Relaxed point defects in Pt13B2 (P-1)

Each is one defect in a periodic cell, named by the atoms that it adds and removes. Nearby atoms may have rearranged, and its site needn't be the most stable one. Unless it was free, the lattice is the bulk crystal's, which may come from another functional.

One interstitial C atom (B8CPt52), relaxed in r2SCAN with the lattice free:
61
Lattice="-3.7919 -4.056 -7.4387 0.2597 -7.6735 6.7719 -10.6618 0.729 0.0064" pbc="T T T"
Pt -7.127 -4.713 -5.835
Pt -12.487 -4.337 -5.828
B -3.011 -3.389 -5.446
B -8.205 -2.98 -5.417
Pt -5.048 -3.083 -5.161
Pt -10.341 -2.72 -5.168
Pt -5.185 -5.643 -4.272
Pt -10.509 -5.263 -4.284
Pt -3.053 -4.08 -3.485
Pt -8.38 -3.721 -3.477
Pt -5.335 -8.248 -3.263
Pt -10.675 -7.847 -3.297
Pt -6.215 -2.221 -2.919
Pt -11.554 -1.834 -2.941
Pt -3.195 -6.631 -2.622
Pt -8.514 -6.273 -2.608
B -5.248 -6.373 -2.298
B -10.568 -5.99 -2.308
Pt -6.42 -4.667 -1.933
Pt -11.748 -4.279 -1.948
Pt -8.656 -8.79 -1.657
Pt -3.38 -9.145 -1.648
Pt -4.257 -3.113 -1.294
Pt -9.602 -2.737 -1.294
Pt -11.966 -6.854 -0.991
Pt -6.593 -7.26 -0.944
Pt -3.546 -11.713 -0.669
Pt -2.166 -1.588 -0.636
Pt -7.518 -1.236 -0.625
C -10.053 -9.588 -0.405
Pt -4.423 -5.667 -0.338
Pt -9.766 -5.29 -0.34
Pt -12.086 -9.37 -0.062
Pt -6.646 -9.766 -0.037
Pt -5.323 0.358 -0.004
Pt -2.256 -4.076 0.283
Pt -7.59 -3.71 0.288
Pt -4.596 -8.221 0.635
Pt -9.92 -7.813 0.643
Pt -5.499 -2.189 0.954
Pt -10.843 -1.821 0.964
Pt -2.442 -6.689 1.263
Pt -7.763 -6.305 1.282
B -3.615 -4.977 1.622
B -8.959 -4.603 1.625
Pt -5.676 -4.704 1.93
Pt -11.017 -4.338 1.936
Pt -2.648 -9.151 2.244
Pt -7.933 -8.776 2.277
Pt -3.541 -3.103 2.587
Pt -8.88 -2.726 2.581
Pt -5.808 -7.262 2.838
Pt -11.161 -6.898 2.823
Pt -3.684 -5.71 3.601
Pt -9.026 -5.335 3.6
Pt -3.818 -8.273 4.501
Pt -9.154 -7.897 4.497
B -5.88 -8.041 4.798
B -11.206 -7.631 4.812
Pt -7.061 -6.29 5.129
Pt -1.729 -6.654 5.151

One interstitial Be atom (B10BePt65), relaxed in r2SCAN with the lattice free:
76
Lattice="-0.1838 7.6839 -6.7909 9.7943 5.2716 0.3312 -3.0658 -2.3608 -14.5674" pbc="T T T"
Pt 0.819 5.877 -19.11
Pt 2.982 7.462 -18.476
Pt 5.115 8.982 -17.889
Pt 2.825 4.862 -17.471
Pt 7.242 10.521 -17.087
Pt -0.389 6.739 -16.861
Pt 4.959 6.371 -16.844
Pt -2.704 2.692 -16.514
B 0.571 2.579 -16.222
Pt -0.617 4.279 -15.868
B 5.039 8.285 -15.932
Pt 4.71 3.931 -15.824
Pt 1.572 5.719 -15.28
Pt 6.883 5.464 -15.181
Pt -0.799 1.681 -14.869
Pt 3.765 7.297 -14.547
Pt 6.698 2.902 -14.226
Pt 1.366 3.244 -14.237
Be 1.621 7.612 -14.203
Pt -0.914 -0.8 -13.947
Pt 5.823 8.928 -13.924
Pt 3.544 4.836 -13.589
Pt 1.192 0.695 -13.294
Pt 7.97 10.502 -13.318
Pt 5.647 6.351 -12.917
Pt 0.168 6.735 -12.854
B -2.283 -1.692 -12.6
Pt 3.337 2.248 -12.624
B 2.148 3.965 -12.275
Pt 7.792 7.9 -12.314
Pt 2.446 8.322 -12.249
Pt 5.446 3.848 -11.955
Pt 0.085 4.216 -11.976
B 6.615 9.618 -11.965
Pt 4.557 9.905 -11.662
Pt 7.594 5.447 -11.309
Pt 2.222 5.836 -11.304
Pt -0.051 1.667 -11.101
Pt 4.395 7.336 -10.75
Pt 2.071 3.239 -10.301
Pt 6.528 8.888 -9.992
Pt 4.228 4.725 -9.729
Pt 1.941 0.687 -9.49
Pt 8.682 10.4 -9.404
B -0.143 0.936 -9.12
Pt 6.371 6.326 -9.089
Pt 1.03 6.734 -9.061
B 4.306 6.603 -8.782
Pt 4.023 2.271 -8.745
Pt 8.473 7.931 -8.46
Pt 3.14 8.319 -8.415
B 8.764 12.26 -8.407
Pt 6.179 3.807 -8.108
Pt 0.843 4.224 -8.112
Pt 5.321 9.845 -7.784
Pt 8.266 5.322 -7.454
Pt 2.94 5.715 -7.434
Pt 0.583 1.725 -7.113
Pt 7.402 11.36 -7.083
Pt 5.124 7.284 -6.825
Pt 2.828 3.233 -6.508
Pt 7.316 8.86 -6.215
Pt 4.933 4.728 -5.852
Pt 9.402 10.384 -5.513
Pt 7.115 6.259 -5.217
Pt 1.779 6.65 -5.189
B 1.45 2.357 -5.143
B 5.935 7.963 -4.888
Pt 9.184 7.89 -4.505
Pt 6.882 3.816 -4.213
Pt 1.552 4.213 -4.192
Pt 9.015 5.352 -3.571
Pt 3.727 5.687 -3.634
Pt 1.368 1.614 -3.156
Pt 3.554 3.078 -2.618
Pt 5.696 4.678 -1.957

One interstitial He atom (B10HePt65), relaxed in r2SCAN with the lattice free:
76
Lattice="-0.1631 7.6331 -6.9053 9.7499 5.3036 0.2782 -3.0626 -2.348 -14.7423" pbc="T T T"
Pt 0.836 5.883 -19.373
Pt 2.972 7.488 -18.679
Pt 5.155 8.957 -18.136
Pt -2.229 5.035 -18.013
Pt 2.789 4.91 -17.657
Pt 4.962 6.398 -17.09
Pt -0.302 6.7 -17.067
Pt -2.645 2.679 -16.702
B 0.546 2.616 -16.342
Pt 4.716 3.959 -16.098
B 5.065 8.283 -16.107
Pt -0.598 4.325 -15.946
Pt -2.856 0.178 -15.74
Pt 1.613 5.822 -15.387
Pt -0.797 1.729 -15
Pt 3.707 7.337 -14.752
Pt 1.404 3.295 -14.385
Pt -0.821 -0.775 -14.215
Pt 5.818 8.939 -14.072
Pt 3.594 4.852 -13.801
Pt 1.205 0.759 -13.429
Pt 7.958 10.539 -13.41
Pt 5.683 6.366 -13.157
Pt 0.354 6.709 -13.119
B -2.204 -1.647 -12.975
Pt 3.403 2.261 -12.818
Pt -1.951 2.62 -12.733
Pt 2.509 8.251 -12.5
B 2.222 3.948 -12.44
Pt 5.518 3.844 -12.206
Pt 0.156 4.219 -12.116
B 6.596 9.616 -12.087
Pt -2.107 0.131 -11.817
Pt 4.544 9.878 -11.768
Pt 2.311 5.812 -11.493
Pt -0.005 1.671 -11.182
Pt 4.461 7.303 -10.937
Pt 2.134 3.224 -10.452
Pt 6.538 8.871 -10.116
Pt 4.315 4.712 -9.91
Pt -1.048 5.056 -9.876
Pt 1.962 0.69 -9.495
He 6.786 3.253 -9.261
Pt 1.096 6.66 -9.262
B -0.109 0.932 -9.194
Pt 6.43 6.312 -9.215
B 4.393 6.586 -8.947
Pt 4.018 2.31 -8.821
B 8.765 12.229 -8.671
Pt 8.481 7.938 -8.551
Pt 3.194 8.266 -8.614
Pt 0.898 4.159 -8.236
Pt 5.314 9.834 -7.897
Pt 5.931 4.015 -7.759
Pt 3.019 5.649 -7.642
Pt 8.293 5.35 -7.514
Pt 7.423 11.341 -7.279
Pt 0.7 1.623 -7.214
Pt -0.142 7.596 -6.993
Pt 5.133 7.283 -6.925
Pt 2.836 3.22 -6.562
Pt 7.289 8.872 -6.303
Pt -0.355 5.068 -5.972
Pt 4.786 4.844 -5.678
Pt 1.907 6.554 -5.484
Pt 7.085 6.275 -5.269
B 1.478 2.315 -5.227
B 5.941 7.985 -4.93
Pt 9.174 7.882 -4.644
Pt 1.548 4.193 -4.27
Pt 6.833 3.856 -4.198
Pt -0.718 0.032 -4.004
Pt 3.626 5.765 -3.561
Pt 1.403 1.589 -3.247
Pt 3.517 3.118 -2.612
Pt 5.652 4.72 -1.954

One interstitial S atom (B10Pt65S), relaxed in r2SCAN with the lattice free:
76
Lattice="-0.2702 7.6868 -6.7366 9.8219 5.3134 0.2767 -3.0903 -2.4429 -14.4813" pbc="T T T"
Pt 0.73 5.896 -19.001
Pt 2.917 7.502 -18.372
Pt 5.104 8.974 -17.834
Pt -2.528 5.186 -17.416
Pt 2.751 4.897 -17.347
Pt 4.943 6.368 -16.822
Pt -0.4 6.736 -16.771
Pt -2.735 2.66 -16.447
B 0.538 2.574 -16.115
B 5.021 8.226 -15.851
Pt 4.719 3.926 -15.833
Pt -0.647 4.289 -15.748
Pt -2.901 0.142 -15.504
Pt 1.542 5.83 -15.134
Pt -0.824 1.674 -14.799
Pt 3.658 7.334 -14.494
Pt 1.361 3.269 -14.178
Pt -0.879 -0.846 -13.983
Pt 5.832 8.907 -13.871
Pt 3.552 4.842 -13.582
Pt -1.783 5.195 -13.492
Pt 1.211 0.7 -13.27
Pt 5.675 6.346 -12.969
Pt 0.32 6.745 -12.854
B -2.252 -1.738 -12.656
Pt 3.395 2.246 -12.62
Pt -2.002 2.624 -12.558
Pt 2.463 8.332 -12.272
B 2.194 3.916 -12.236
Pt 5.525 3.835 -12.013
Pt 0.138 4.237 -11.895
B 6.612 9.67 -11.926
Pt -2.118 0.125 -11.684
Pt 4.544 9.914 -11.604
Pt 2.301 5.843 -11.302
Pt 0.003 1.667 -11.089
Pt 4.495 7.359 -10.755
Pt 2.125 3.203 -10.27
Pt 6.551 8.922 -9.955
Pt 4.325 4.712 -9.77
Pt -1.11 5.128 -9.669
Pt 2.007 0.649 -9.387
B 3.192 6.437 -9.415
Pt 6.484 6.351 -9.258
B -0.033 0.985 -9.14
Pt 1.015 6.755 -9.067
Pt 4.089 2.239 -8.755
Pt -1.253 2.655 -8.73
Pt 3.178 8.351 -8.452
B 8.678 12.329 -8.462
Pt 6.315 3.656 -8.267
Pt 0.852 4.192 -8.086
Pt 5.276 9.911 -7.785
Pt -1.304 0.003 -7.731
Pt 2.945 5.729 -7.452
S 6.288 5.586 -7.151
Pt 0.741 1.633 -7.121
Pt 7.356 11.431 -7.111
Pt 5.043 7.444 -6.762
Pt 2.867 3.223 -6.533
Pt 7.321 8.95 -6.202
Pt -0.415 5.142 -5.845
Pt 4.812 4.783 -5.689
B 1.506 2.34 -5.177
Pt 1.755 6.686 -5.244
Pt 7.126 6.367 -5.112
Pt -0.566 2.626 -4.86
B 5.893 8.114 -4.846
Pt 6.953 3.835 -4.173
Pt 1.555 4.236 -4.227
Pt -0.7 0.059 -3.946
Pt 3.661 5.793 -3.582
Pt 1.433 1.637 -3.21
Pt 3.572 3.154 -2.639
Pt 5.696 4.768 -1.974
Pt 0.008 0.007 -0.103

One interstitial Cl atom (B10ClPt65), relaxed in r2SCAN with the lattice free:
76
Lattice="-0.6245 8.1292 -6.3014 9.6816 5.2541 0.2366 -3.0366 -2.5595 -13.4539" pbc="T T T"
B 4.345 7.8 -17.861
Cl -0.249 6.147 -17.83
Pt 2.114 8.126 -17.66
Pt 1.826 5.569 -16.917
Pt 4.204 9.677 -16.903
Pt 6.379 11.093 -16.279
Pt 4.069 6.856 -16.048
Pt 3.597 4.258 -15.609
Pt 6.323 8.441 -15.498
Pt -1.315 4.777 -15.011
B 4.322 8.779 -14.965
B 0.706 1.981 -14.631
Pt 6.07 5.794 -14.628
Pt 0.878 6.31 -14.434
Pt -1.431 2.106 -14.217
Pt 5.315 3.32 -13.941
Pt 2.992 7.795 -13.697
Pt 0.717 3.788 -13.616
Pt -1.526 -0.529 -13.526
Pt 3.004 5.204 -13.089
Pt 5.252 9.317 -13.101
Pt 0.669 0.932 -12.799
Pt 7.409 10.883 -12.468
Pt 5.075 6.71 -12.275
Pt 2.849 2.545 -12.206
Pt -0.152 7.098 -12.041
B 6.859 3.869 -11.926
B 1.724 4.214 -11.703
Pt 7.282 8.186 -11.624
Pt 4.882 4.159 -11.403
Pt 2.012 8.593 -11.396
Pt -0.296 4.506 -11.193
B 6.184 9.886 -11.104
Pt 7.135 5.651 -10.828
Pt 4.143 10.138 -10.766
Pt 1.922 6.032 -10.658
Pt -0.352 1.856 -10.506
Pt 4.041 7.528 -9.966
Pt 1.808 3.377 -9.729
Pt -0.525 -0.802 -9.577
Pt 6.204 9.025 -9.196
Pt 1.705 0.761 -8.98
Pt 3.928 4.887 -9.035
Pt -1.295 5.272 -8.865
B -0.305 1.04 -8.556
Pt 6.139 6.402 -8.489
Pt 0.964 6.747 -8.317
Pt 3.769 2.36 -8.2
Pt -1.422 2.729 -8.077
B 4.125 6.701 -7.971
B -0.973 7.079 -7.725
Pt 5.981 3.821 -7.621
Pt 2.946 8.354 -7.497
Pt 0.743 4.183 -7.428
Pt 8.111 5.277 -6.986
Pt 5.124 9.823 -6.879
Pt 0.583 1.582 -6.569
Pt 2.807 5.708 -6.621
Pt 7.262 11.344 -6.254
Pt 5.069 7.189 -6.088
Pt 2.768 3.159 -5.904
Pt 0.13 7.494 -5.827
Pt 7.201 8.621 -5.502
Pt 4.912 4.608 -5.267
Pt -0.24 4.95 -5.019
Pt 7.071 6.069 -4.7
B 1.477 2.175 -4.593
Pt 1.872 6.464 -4.16
Pt -0.543 2.351 -4.118
Pt 6.921 3.572 -3.764
Pt -0.608 -0.223 -3.389
Pt 1.736 3.948 -3.437
Pt 4.067 5.618 -2.934
Pt 1.57 1.271 -2.681
Pt 3.799 2.706 -2.107
Pt 5.948 4.337 -1.402

One interstitial F atom (B10FPt65), relaxed in r2SCAN with the lattice free:
76
Lattice="-0.2602 7.658 -6.6903 9.6944 5.2796 0.4006 -3.0575 -2.5591 -14.5951" pbc="T T T"
Pt 0.77 5.653 -19.118
Pt 2.942 7.259 -18.512
Pt 4.952 8.83 -17.683
Pt 2.698 4.657 -17.403
Pt 7.084 10.372 -16.963
Pt -0.419 6.556 -16.878
Pt 4.628 6.279 -16.488
Pt 1.806 8.109 -16.337
B 0.532 2.447 -16.194
Pt 6.907 7.833 -16.007
Pt 4.629 3.706 -15.795
Pt -0.657 4.136 -15.834
B 4.875 8.175 -15.65
Pt 1.512 5.677 -15.201
Pt 6.731 5.312 -15.055
Pt -0.824 1.528 -14.854
Pt 3.468 7.315 -14.288
Pt 1.34 3.122 -14.244
Pt -0.906 -0.981 -14.01
Pt 5.703 8.857 -13.724
Pt 3.479 4.746 -13.584
Pt -1.781 5.143 -13.599
Pt 1.214 0.521 -13.372
Pt 0.294 6.663 -12.916
Pt 5.524 6.266 -12.831
B -2.271 -1.861 -12.664
Pt 3.321 2.118 -12.648
Pt -1.989 2.505 -12.63
B 2.147 3.854 -12.262
Pt 2.3 8.247 -12.076
Pt 0.091 4.125 -11.964
Pt 5.372 3.719 -11.928
B 6.612 9.541 -11.823
Pt -2.177 0.03 -11.706
Pt 4.47 9.807 -11.476
Pt 0.007 1.523 -11.203
Pt 2.182 5.732 -11.246
Pt 4.319 7.24 -10.635
Pt 2.073 3.101 -10.316
Pt 6.476 8.783 -9.88
Pt 4.189 4.641 -9.673
Pt -1.093 5.024 -9.689
B -0.046 0.762 -9.265
Pt 6.339 6.226 -9.048
Pt 0.98 6.639 -8.981
Pt -1.218 2.513 -8.839
Pt 3.984 2.214 -8.673
B 4.266 6.508 -8.685
Pt 3.056 8.227 -8.316
B 8.612 12.192 -8.297
Pt 6.155 3.735 -8.051
Pt 0.876 4.086 -8.089
Pt -1.432 -0.05 -7.847
Pt 5.223 9.781 -7.711
Pt 0.966 1.382 -7.54
Pt 2.888 5.642 -7.342
Pt 7.272 11.309 -6.966
Pt 5.082 7.218 -6.781
Pt 2.805 3.175 -6.439
Pt 9.407 12.913 -6.304
Pt 7.245 8.786 -6.189
F 0.149 2.083 -5.892
Pt 4.911 4.685 -5.785
Pt 9.211 10.368 -5.316
Pt 7.027 6.201 -5.146
Pt 1.691 6.63 -5.118
B 5.894 7.921 -4.808
B 2.542 2.499 -4.44
Pt 6.857 3.751 -4.172
Pt 1.399 4.198 -4.087
Pt -0.729 0.014 -3.954
Pt 8.781 8.033 -3.952
Pt 3.639 5.675 -3.592
Pt 1.247 1.583 -3.066
Pt 3.47 3.069 -2.542
Pt 5.627 4.657 -1.929
